Relaxed structures from a DFT study of Mo on Rh's site at the 1/2⟨110⟩ 60° dislocation in Rh (Fm-3m)

They can include metastable forms and reference structures, such as a clean host or a free molecule. Learned potentials proposed many of the starting structures, and made any amorphous part.

The defect in the dipole's cell (MoRh629), relaxed in PBEsol with the first 426 atoms held:
630
Lattice="40.6923 0 -0.6684 1.2043 26.2167 0.6924 0 0 8.0214" pbc="T T T"
Rh 39.639 9.877 -0.299
Rh 22.783 5.244 -0.15
Rh 38.204 7.618 -0.202
Rh 35.098 9.699 -0.171
Rh 36.579 11.949 -0.233
Rh 33.828 0.95 -0.06
Rh 30.61 3.037 -0.112
Rh 35.337 3.162 -0.056
Rh 27.461 5.187 -0.125
Rh 32.133 5.243 -0.098
Rh 36.815 5.379 -0.078
Rh 24.398 7.395 -0.107
Rh 29.011 7.377 -0.102
Rh 19.806 7.525 -0.113
Rh 33.62 7.463 -0.122
Rh 25.966 9.565 -0.075
Rh 30.534 9.587 -0.102
Rh 21.406 9.667 -0.066
Rh 32.038 11.811 -0.119
Rh 38.6 1.124 0.007
Rh 40.088 3.338 0.003
Rh 2.021 7.829 0.24
Rh 0.868 5.543 0.703
Rh 36.815 22.917 0.705
Rh 38.303 25.131 0.701
Rh 2.701 1.299 0.774
Rh 40.088 20.876 0.786
Rh 41.566 23.092 0.764
Rh 7.524 1.367 0.937
Rh 4.237 3.482 0.891
Rh 40.325 14.306 0.942
Rh 38.699 18.637 0.91
Rh 12.33 1.321 1.006
Rh 9.119 3.534 1.036
Rh 40.47 7.722 1.049
Rh 38.845 12.043 1.031
Rh 37.264 16.377 1.008
Rh 13.991 3.427 1.091
Rh 5.761 5.64 1.101
Rh 37.373 9.78 1.11
Rh 35.793 14.118 1.095
Rh 25.124 5.201 1.198
Rh 29.797 5.202 1.227
Rh 20.435 5.313 1.179
Rh 34.471 5.305 1.249
Rh 15.682 5.508 1.171
Rh 10.679 5.668 1.161
Rh 22.096 7.448 1.227
Rh 26.704 7.371 1.234
Rh 31.317 7.41 1.23
Rh 35.918 7.533 1.186
Rh 17.535 7.624 1.223
Rh 13.092 7.872 1.235
Rh 32.817 9.634 1.207
Rh 34.31 11.87 1.167
Rh 36.211 1.033 1.312
Rh 32.972 3.09 1.255
Rh 37.709 3.246 1.306
Rh 39.172 5.462 1.281
Rh 8.712 7.89 1.279
Rh 23.683 9.601 1.267
Rh 28.251 9.561 1.252
Rh 19.139 9.757 1.275
Rh 14.644 9.988 1.295
Rh 10.167 10.113 1.344
Rh 16.198 12.118 1.341
Rh 4.257 7.856 1.431
Rh 5.706 10.07 1.444
Rh 7.198 12.293 1.428
Rh 11.697 12.292 1.371
Rh 13.247 14.443 1.402
Rh 8.709 14.504 1.432
Rh 14.805 16.59 1.442
Rh 2.382 25.305 1.436
Rh 2.685 12.212 1.54
Rh 4.172 14.444 1.496
Rh 1.112 16.556 1.548
Rh 5.676 16.668 1.478
Rh 10.244 16.691 1.451
Rh 2.59 18.792 1.498
Rh 7.199 18.879 1.478
Rh 11.812 18.861 1.483
Rh 4.077 21.012 1.474
Rh 13.427 21.012 1.526
Rh 8.749 21.069 1.501
Rh 5.6 23.218 1.488
Rh 7.151 25.407 1.544
Rh 1.209 9.975 1.613
Rh 15.054 23.141 1.586
Rh 10.326 23.24 1.551
Rh 11.919 25.398 1.622
Rh 35.906 25.035 1.999
Rh 0.304 1.219 2.051
Rh 1.797 3.434 2.077
Rh 37.731 20.793 2.1
Rh 39.194 23.009 2.075
Rh 40.692 25.222 2.07
Rh 5.11 1.342 2.204
Rh 40.986 18.722 2.196
Rh 9.931 1.367 2.315
Rh 6.673 3.512 2.323
Rh 3.327 5.594 2.303
Rh 41.111 12.137 2.288
Rh 39.531 16.474 2.272
Rh 36.434 18.532 2.334
Rh 14.732 1.227 2.363
Rh 16.392 3.313 2.441
Rh 11.568 3.517 2.406
Rh 39.639 9.877 2.374
Rh 36.579 11.949 2.441
Rh 38.059 14.212 2.351
Rh 22.783 5.244 2.524
Rh 27.461 5.187 2.549
Rh 18.073 5.403 2.511
Rh 13.223 5.612 2.504
Rh 8.193 5.663 2.482
Rh 38.204 7.618 2.472
Rh 35.098 9.699 2.502
Rh 33.828 0.95 2.613
Rh 30.61 3.037 2.562
Rh 35.337 3.162 2.617
Rh 32.133 5.243 2.576
Rh 36.815 5.379 2.596
Rh 24.398 7.395 2.567
Rh 29.011 7.377 2.572
Rh 19.806 7.525 2.561
Rh 33.62 7.463 2.552
Rh 15.296 7.746 2.563
Rh 10.905 7.923 2.589
Rh 25.966 9.565 2.599
Rh 30.534 9.587 2.572
Rh 21.406 9.667 2.608
Rh 16.886 9.868 2.619
Rh 32.038 11.811 2.554
Rh 38.6 1.124 2.681
Rh 40.088 3.338 2.677
Rh 6.492 7.859 2.666
Rh 7.936 10.096 2.723
Rh 12.404 10.082 2.652
Rh 18.446 12.002 2.666
Rh 13.949 12.223 2.691
Rh 9.446 12.31 2.731
Rh 15.511 14.36 2.73
Rh 4.946 12.263 2.812
Rh 6.442 14.485 2.795
Rh 10.978 14.492 2.751
Rh 3.393 16.621 2.843
Rh 7.96 16.694 2.798
Rh 12.528 16.655 2.783
Rh 4.893 18.845 2.82
Rh 14.114 18.809 2.823
Rh 9.506 18.885 2.816
Rh 1.739 20.95 2.801
Rh 6.413 21.054 2.822
Rh 3.238 23.165 2.794
Rh 4.764 25.371 2.82
Rh 2.021 7.829 2.913
Rh 3.464 10.04 2.855
Rh 1.901 14.385 2.884
Rh 11.086 21.055 2.852
Rh 7.963 23.243 2.859
Rh 12.687 23.206 2.908
Rh 9.538 25.418 2.928
Rh 14.3 25.339 2.979
Rh 2.701 1.299 3.447
Rh 0.868 5.543 3.376
Rh 36.815 22.917 3.379
Rh 41.566 23.092 3.438
Rh 38.303 25.131 3.375
Rh 40.088 20.876 3.459
Rh 7.524 1.367 3.611
Rh 4.237 3.482 3.565
Rh 40.325 14.306 3.616
Rh 38.699 18.637 3.584
Rh 12.33 1.321 3.679
Rh 9.119 3.534 3.71
Rh 40.47 7.722 3.722
Rh 38.845 12.043 3.705
Rh 37.264 16.377 3.682
Rh 13.991 3.427 3.765
Rh 15.682 5.508 3.845
Rh 5.761 5.64 3.775
Rh 10.679 5.668 3.835
Rh 37.373 9.78 3.784
Rh 34.31 11.87 3.84
Rh 35.793 14.118 3.769
Rh 32.972 3.09 3.929
Rh 25.124 5.201 3.871
Rh 29.797 5.202 3.901
Rh 20.435 5.313 3.852
Rh 34.471 5.305 3.923
Rh 22.096 7.448 3.901
Rh 26.704 7.371 3.908
Rh 31.317 7.41 3.904
Rh 35.918 7.533 3.86
Rh 17.535 7.624 3.897
Rh 13.092 7.872 3.909
Rh 23.683 9.601 3.941
Rh 28.251 9.561 3.926
Rh 32.817 9.634 3.881
Rh 19.139 9.757 3.949
Rh 36.211 1.033 3.985
Rh 37.709 3.246 3.98
Rh 39.172 5.462 3.955
Rh 8.712 7.89 3.953
Rh 14.644 9.988 3.969
Rh 10.167 10.113 4.018
Rh 16.198 12.118 4.015
Rh 11.697 12.292 4.044
Rh 4.257 7.856 4.105
Rh 5.706 10.07 4.117
Rh 7.198 12.293 4.102
Rh 13.247 14.443 4.076
Rh 8.709 14.504 4.106
Rh 14.805 16.59 4.116
Rh 10.244 16.691 4.125
Rh 4.077 21.012 4.148
Rh 2.382 25.305 4.11
Rh 2.685 12.212 4.213
Rh 4.172 14.444 4.17
Rh 1.112 16.556 4.222
Rh 5.676 16.668 4.152
Rh 2.59 18.792 4.172
Rh 7.199 18.879 4.152
Rh 11.812 18.861 4.156
Rh 13.427 21.012 4.2
Rh 8.749 21.069 4.175
Rh 5.6 23.218 4.161
Rh 10.326 23.24 4.225
Rh 7.151 25.407 4.217
Rh 1.209 9.975 4.286
Rh 15.054 23.141 4.26
Rh 11.919 25.398 4.295
Rh 0.304 1.219 4.725
Rh 39.194 23.009 4.749
Rh 35.906 25.035 4.672
Rh 40.692 25.222 4.744
Rh 1.797 3.434 4.751
Rh 37.731 20.793 4.774
Rh 5.11 1.342 4.877
Rh 39.531 16.474 4.946
Rh 40.986 18.722 4.87
Rh 14.732 1.227 5.036
Rh 9.931 1.367 4.989
Rh 6.672 3.512 4.996
Rh 3.327 5.594 4.977
Rh 39.639 9.877 5.048
Rh 41.111 12.137 4.962
Rh 38.059 14.212 5.025
Rh 36.434 18.532 5.008
Rh 16.392 3.313 5.115
Rh 11.568 3.517 5.079
Rh 38.204 7.618 5.146
Rh 36.579 11.949 5.114
Rh 30.61 3.037 5.236
Rh 22.783 5.244 5.198
Rh 27.461 5.187 5.223
Rh 32.133 5.243 5.25
Rh 18.073 5.403 5.184
Rh 13.223 5.612 5.177
Rh 8.193 5.663 5.156
Rh 24.398 7.395 5.241
Rh 29.011 7.377 5.246
Rh 19.806 7.525 5.234
Rh 33.62 7.463 5.226
Rh 15.296 7.746 5.237
Rh 30.534 9.587 5.246
Rh 35.098 9.699 5.176
Rh 32.038 11.811 5.228
Rh 33.828 0.95 5.287
Rh 35.337 3.162 5.291
Rh 40.088 3.338 5.35
Rh 36.815 5.379 5.27
Rh 6.492 7.859 5.34
Rh 10.905 7.923 5.263
Rh 25.966 9.565 5.272
Rh 21.406 9.667 5.282
Rh 16.886 9.868 5.293
Rh 12.404 10.082 5.325
Rh 18.446 12.002 5.34
Rh 38.6 1.124 5.354
Rh 7.936 10.096 5.397
Rh 13.949 12.223 5.365
Rh 9.446 12.31 5.404
Rh 15.511 14.36 5.403
Rh 10.978 14.492 5.425
Rh 3.464 10.04 5.529
Rh 4.946 12.263 5.486
Rh 6.442 14.485 5.469
Rh 3.393 16.621 5.517
Rh 7.96 16.694 5.472
Rh 12.528 16.655 5.456
Rh 4.893 18.845 5.494
Rh 14.114 18.809 5.497
Rh 9.506 18.885 5.49
Rh 1.739 20.95 5.475
Rh 6.413 21.054 5.496
Rh 11.086 21.055 5.526
Rh 3.238 23.165 5.468
Rh 7.963 23.243 5.533
Rh 4.764 25.371 5.494
Rh 2.021 7.829 5.587
Rh 1.901 14.385 5.557
Rh 12.687 23.206 5.582
Rh 9.538 25.418 5.602
Rh 14.3 25.339 5.653
Rh 0.868 5.543 6.05
Rh 38.303 25.131 6.049
Rh 2.701 1.299 6.121
Rh 40.088 20.876 6.133
Rh 36.815 22.917 6.052
Rh 41.566 23.092 6.112
Rh 4.237 3.482 6.239
Rh 7.524 1.367 6.284
Rh 40.325 14.306 6.29
Rh 38.699 18.637 6.258
Rh 12.33 1.321 6.353
Rh 13.991 3.427 6.438
Rh 9.119 3.534 6.383
Rh 5.761 5.64 6.449
Rh 40.47 7.722 6.396
Rh 38.845 12.043 6.378
Rh 35.793 14.118 6.442
Rh 37.264 16.377 6.356
Rh 25.124 5.201 6.545
Rh 20.435 5.313 6.526
Rh 15.682 5.508 6.518
Rh 10.679 5.668 6.509
Rh 35.918 7.533 6.533
Rh 37.373 9.78 6.457
Rh 34.31 11.87 6.514
Rh 32.972 3.09 6.603
Rh 29.797 5.202 6.575
Rh 34.471 5.305 6.596
Rh 39.172 5.462 6.629
Rh 22.096 7.448 6.574
Rh 26.704 7.371 6.581
Rh 31.317 7.41 6.577
Rh 17.535 7.624 6.571
Rh 8.712 7.89 6.627
Rh 13.092 7.872 6.583
Rh 23.683 9.601 6.614
Rh 28.251 9.561 6.599
Rh 32.817 9.634 6.554
Rh 19.139 9.757 6.622
Rh 14.644 9.988 6.643
Rh 36.211 1.033 6.659
Rh 37.709 3.246 6.654
Rh 10.167 10.113 6.691
Rh 16.198 12.118 6.689
Rh 11.697 12.292 6.718
Rh 4.257 7.856 6.778
Rh 5.706 10.071 6.791
Rh 7.198 12.293 6.775
Rh 4.172 14.444 6.843
Rh 13.247 14.443 6.75
Rh 8.709 14.504 6.78
Rh 14.805 16.59 6.79
Rh 5.676 16.668 6.826
Rh 10.244 16.691 6.799
Rh 2.59 18.792 6.846
Rh 7.199 18.879 6.826
Rh 11.812 18.861 6.83
Rh 4.077 21.012 6.821
Rh 8.749 21.069 6.848
Rh 5.6 23.218 6.835
Rh 2.382 25.305 6.784
Rh 2.685 12.212 6.887
Rh 1.112 16.556 6.895
Rh 13.427 21.012 6.874
Rh 15.054 23.141 6.934
Rh 10.326 23.24 6.898
Rh 7.151 25.407 6.891
Rh 1.209 9.975 6.96
Rh 11.919 25.398 6.969
Rh 35.906 25.035 7.346
Rh 0.304 1.219 7.398
Rh 1.797 3.434 7.424
Rh 37.731 20.793 7.447
Rh 39.194 23.009 7.422
Rh 40.692 25.222 7.417
Rh 40.986 18.722 7.544
Rh 5.11 1.342 7.551
Rh 41.111 12.137 7.635
Rh 39.531 16.474 7.62
Rh 14.732 1.227 7.71
Rh 9.931 1.367 7.662
Rh 6.672 3.512 7.67
Rh 3.327 5.594 7.651
Rh 38.059 14.212 7.698
Rh 36.434 18.532 7.681
Rh 16.392 3.313 7.788
Rh 11.568 3.517 7.753
Rh 8.193 5.663 7.829
Rh 18.073 5.403 7.858
Rh 13.223 5.612 7.851
Rh 15.296 7.746 7.911
Rh 10.905 7.924 7.936
Rh 6.492 7.859 8.014
Rh 16.886 9.868 7.967
Rh 12.404 10.082 7.999
Rh 18.446 12.002 8.014
Rh 13.949 12.223 8.038
Rh 7.936 10.096 8.07
Rh 9.446 12.31 8.078
Rh 15.511 14.36 8.078
Rh 6.442 14.485 8.143
Rh 10.978 14.492 8.1
Rh 7.96 16.694 8.146
Rh 12.528 16.655 8.131
Rh 1.739 20.95 8.149
Rh 3.238 23.165 8.142
Rh 3.464 10.04 8.202
Rh 4.946 12.263 8.16
Rh 1.901 14.385 8.232
Rh 3.393 16.621 8.191
Rh 4.893 18.845 8.168
Rh 14.114 18.809 8.171
Rh 9.506 18.885 8.164
Rh 6.413 21.054 8.171
Rh 11.086 21.055 8.2
Rh 7.963 23.243 8.207
Rh 4.764 25.371 8.168
Rh 12.687 23.206 8.256
Rh 14.3 25.339 8.327
Rh 9.538 25.418 8.276
Rh 19.526 1.005 -0.281
Rh 24.294 0.856 -0.246
Rh 29.066 0.854 -0.165
Rh 25.886 3.017 -0.174
Rh 21.157 3.115 -0.21
Rh 33.526 14.042 -0.164
Rh 27.501 11.752 -0.057
Rh 29.012 13.967 -0.053
Rh 22.964 11.812 -0.027
Rh 24.512 13.965 0.005
Rh 26.041 16.151 0.029
Rh 23.104 18.372 0.142
Rh 27.483 18.402 0.103
Mo 25.57 20.574 0.216
Rh 30.448 20.617 0.28
Rh 27.071 22.701 0.332
Rh 22.236 22.817 0.285
Rh 23.891 24.928 0.373
Rh 28.718 24.91 0.447
Rh 31.974 22.772 0.491
Rh 33.51 24.956 0.604
Rh 35.346 20.712 0.674
Rh 17.132 1.115 1.041
Rh 26.675 0.84 1.124
Rh 21.912 0.916 1.069
Rh 23.524 3.051 1.141
Rh 18.782 3.204 1.115
Rh 34.188 18.426 1.135
Rh 31.45 0.886 1.231
Rh 28.248 3.015 1.191
Rh 31.264 13.994 1.237
Rh 32.744 16.215 1.193
Rh 25.233 11.763 1.298
Rh 29.768 11.772 1.254
Rh 20.7 11.894 1.32
Rh 26.764 13.948 1.316
Rh 28.266 16.171 1.326
Rh 22.259 14.028 1.358
Rh 17.764 14.253 1.383
Rh 23.804 16.166 1.395
Rh 19.322 16.386 1.431
Rh 29.711 18.402 1.388
Rh 25.28 18.349 1.476
Rh 20.907 18.508 1.49
Rh 16.403 18.731 1.489
Rh 23.036 20.635 1.544
Rh 18.141 20.853 1.538
Rh 28.013 20.597 1.57
Rh 24.666 22.716 1.631
Rh 19.829 22.938 1.607
Rh 29.541 22.741 1.729
Rh 26.286 24.889 1.734
Rh 21.489 25.021 1.688
Rh 16.688 25.247 1.659
Rh 32.894 20.661 1.757
Rh 31.106 24.913 1.852
Rh 34.418 22.823 1.973
Rh 24.293 0.861 2.427
Rh 19.524 1.006 2.391
Rh 35.001 16.279 2.436
Rh 29.062 0.85 2.508
Rh 25.886 3.018 2.499
Rh 21.159 3.112 2.465
Rh 33.526 14.042 2.51
Rh 22.964 11.811 2.647
Rh 27.501 11.752 2.617
Rh 29.013 13.966 2.621
Rh 30.502 16.187 2.604
Rh 31.952 18.396 2.616
Rh 24.512 13.96 2.679
Rh 20.011 14.136 2.709
Rh 26.044 16.127 2.706
Rh 21.564 16.263 2.754
Rh 17.07 16.498 2.775
Rh 23.103 18.374 2.819
Rh 27.486 18.367 2.774
Rh 18.67 18.631 2.827
Rh 25.57 20.582 2.857
Rh 20.515 20.745 2.886
Rh 15.777 20.944 2.872
Rh 17.433 23.051 2.934
Rh 30.483 20.617 2.963
Rh 27.105 22.727 3.016
Rh 22.235 22.816 2.958
Rh 19.084 25.137 3.009
Rh 23.878 24.947 3.056
Rh 28.693 24.891 3.115
Rh 31.988 22.777 3.166
Rh 35.343 20.711 3.347
Rh 33.514 24.959 3.277
Rh 21.91 0.918 3.745
Rh 17.132 1.115 3.715
Rh 26.675 0.84 3.797
Rh 23.524 3.051 3.816
Rh 18.78 3.204 3.789
Rh 34.19 18.424 3.808
Rh 31.449 0.886 3.904
Rh 28.248 3.014 3.865
Rh 29.768 11.774 3.928
Rh 31.264 13.994 3.911
Rh 32.745 16.214 3.867
Rh 25.233 11.761 3.972
Rh 20.7 11.894 3.993
Rh 26.765 13.943 3.992
Rh 22.26 14.029 4.032
Rh 28.272 16.166 4
Rh 17.764 14.253 4.057
Rh 23.806 16.169 4.07
Rh 19.322 16.385 4.104
Rh 25.291 18.341 4.142
Rh 29.715 18.4 4.058
Rh 20.905 18.508 4.162
Rh 16.401 18.73 4.163
Rh 23.004 20.634 4.221
Rh 28.041 20.594 4.241
Rh 18.133 20.853 4.214
Rh 24.65 22.733 4.313
Rh 19.823 22.94 4.282
Rh 16.689 25.247 4.332
Rh 32.903 20.662 4.434
Rh 29.55 22.745 4.405
Rh 26.278 24.89 4.407
Rh 21.483 25.021 4.362
Rh 31.108 24.916 4.524
Rh 34.419 22.826 4.647
Rh 24.294 0.86 5.103
Rh 19.524 1.006 5.067
Rh 21.158 3.113 5.136
Rh 35.001 16.28 5.111
Rh 29.062 0.851 5.181
Rh 25.886 3.017 5.173
Rh 33.525 14.042 5.184
Rh 22.964 11.811 5.321
Rh 27.501 11.753 5.291
Rh 29.013 13.966 5.296
Rh 30.503 16.187 5.28
Rh 31.953 18.395 5.29
Rh 24.511 13.961 5.353
Rh 20.011 14.136 5.382
Rh 26.044 16.134 5.371
Rh 21.563 16.263 5.428
Rh 17.07 16.498 5.449
Rh 27.486 18.374 5.449
Rh 23.104 18.375 5.489
Rh 18.669 18.631 5.502
Rh 20.514 20.743 5.548
Rh 15.777 20.943 5.545
Rh 25.572 20.597 5.599
Rh 30.483 20.616 5.62
Rh 22.233 22.814 5.633
Rh 17.432 23.05 5.61
Rh 27.11 22.737 5.68
Rh 23.874 24.948 5.711
Rh 19.084 25.136 5.684
Rh 31.984 22.777 5.84
Rh 28.695 24.895 5.792
Rh 35.342 20.712 6.02
Rh 33.514 24.959 5.951
Rh 21.912 0.915 6.421
Rh 17.132 1.115 6.389
Rh 26.675 0.84 6.471
Rh 28.248 3.015 6.539
Rh 23.524 3.05 6.49
Rh 18.782 3.204 6.463
Rh 32.744 16.215 6.542
Rh 34.188 18.426 6.484
Rh 31.451 0.887 6.577
Rh 25.233 11.763 6.646
Rh 29.768 11.772 6.602
Rh 31.264 13.994 6.585
Rh 20.7 11.894 6.667
Rh 26.764 13.949 6.667
Rh 22.259 14.029 6.706
Rh 17.764 14.253 6.731
Rh 23.805 16.168 6.746
Rh 28.268 16.171 6.674
Rh 29.71 18.41 6.735
Rh 19.322 16.386 6.778
Rh 25.284 18.343 6.806
Rh 20.907 18.509 6.835
Rh 16.403 18.731 6.837
Rh 23.04 20.639 6.898
Rh 28.011 20.608 6.915
Rh 18.14 20.853 6.889
Rh 24.673 22.719 7.001
Rh 19.827 22.937 6.957
Rh 21.488 25.021 7.036
Rh 16.688 25.247 7.006
Rh 32.889 20.663 7.106
Rh 29.545 22.747 7.079
Rh 26.289 24.893 7.083
Rh 31.109 24.915 7.197
Rh 34.415 22.822 7.322
Rh 35.001 16.279 7.784
Rh 30.5 16.189 7.953
Rh 31.949 18.401 7.966
Rh 20.011 14.135 8.056
Rh 21.561 16.261 8.102
Rh 17.071 16.498 8.123
Rh 18.673 18.631 8.175
Rh 20.551 20.744 8.227
Rh 15.777 20.943 8.219
Rh 17.433 23.05 8.283
Rh 19.084 25.136 8.357
